Relaxed crystal structures

NaBa2MnH6 (Fm-3m), relaxed in r2SCAN:
{"group": "Fm-3m", "cell": {"a": 8.285}, "sites": [["Mn", "4a", 0, 0, 0], ["Na", "4b", 0.5, 0.5, 0.5], ["Ba", "8c", 0.25, 0.25, 0.25], ["H", "24e", 0.2299, 0, 0]]}

NaBa2MnH6 (Fm-3m), no spin, relaxed in r2SCAN:
{"group": "Fm-3m", "cell": {"a": 8.025}, "sites": [["Mn", "4a", 0, 0, 0], ["Na", "4b", 0.5, 0.5, 0.5], ["Ba", "8c", 0.25, 0.25, 0.25], ["H", "24e", 0.2181, 0, 0]]}

NaBa2TcH6 (Fm-3m), relaxed in r2SCAN:
{"group": "Fm-3m", "cell": {"a": 8.166}, "sites": [["Tc", "4a", 0, 0, 0], ["Na", "4b", 0.5, 0.5, 0.5], ["Ba", "8c", 0.25, 0.25, 0.25], ["H", "24e", 0.2234, 0, 0]]}

NaBa2TcH6 (Fm-3m), relaxed in PBEsol:
{"group": "Fm-3m", "cell": {"a": 8.085}, "sites": [["Tc", "4a", 0, 0, 0], ["Na", "4b", 0.5, 0.5, 0.5], ["Ba", "8c", 0.25, 0.25, 0.25], ["H", "24e", 0.2232, 0, 0]]}

NaBa2RuH5 (I4mm), relaxed in r2SCAN:
{"group": "I4mm", "cell": {"a": 5.77, "c": 8.169}, "sites": [["Ru", "2a", 0, 0, 0], ["Na", "2a", 0, 0, 0.509], ["Ba", "4b", 0, 0.5, 0.2466], ["H", "8c", 0.2148, 0.2148, 0.9937], ["H", "2a", 0, 0, 0.2215]]}

NaBa2(HF2)F4 (C2/m), relaxed in r2SCAN:
{"group": "C2/m", "cell": {"a": 7.383, "b": 4.456, "c": 9.895, "beta": 89.15}, "sites": [["Na", "2a", 0, 0, 0], ["H", "2b", 0, 0.5, 0], ["Ba", "4i", 0.3362, 0, 0.3186], ["F", "4i", 0.3572, 0, 0.0421], ["F", "4i", 0.0034, 0, 0.2264], ["F", "4i", 0.6718, 0, 0.4115]]}

NaBaScH6 (F-43m), relaxed in r2SCAN:
{"group": "F-43m", "cell": {"a": 8.178}, "sites": [["Na", "4a", 0, 0, 0], ["Ba", "4b", 0.5, 0.5, 0.5], ["Sc", "4c", 0.25, 0.25, 0.25], ["H", "24g", 0.0108, 0.25, 0.25]]}

Na2BaFeH6 (F-43m), relaxed in r2SCAN:
{"group": "F-43m", "cell": {"a": 7.703}, "sites": [["Na", "4a", 0, 0, 0], ["Ba", "4b", 0.5, 0.5, 0.5], ["Fe", "4c", 0.25, 0.25, 0.25], ["Na", "4d", 0.75, 0.75, 0.75], ["H", "24g", 0.0381, 0.25, 0.25]]}

NaBa2TcH6 (P-3m1), relaxed in r2SCAN:
{"group": "P-3m1", "cell": {"a": 5.668, "c": 5.644}, "sites": [["Tc", "1a", 0, 0, 0], ["Na", "1b", 0, 0, 0.5], ["Ba", "2d", "1/3", "2/3", 0.8091], ["H", "6i", 0.1522, 0.3044, 0.1844]]}

NaBa2TcH6 (P-3m1), relaxed in PBEsol:
{"group": "P-3m1", "cell": {"a": 5.588, "c": 5.673}, "sites": [["Tc", "1a", 0, 0, 0], ["Na", "1b", 0, 0, 0.5], ["Ba", "2d", "1/3", "2/3", 0.8098], ["H", "6i", 0.154, 0.308, 0.1794]]}
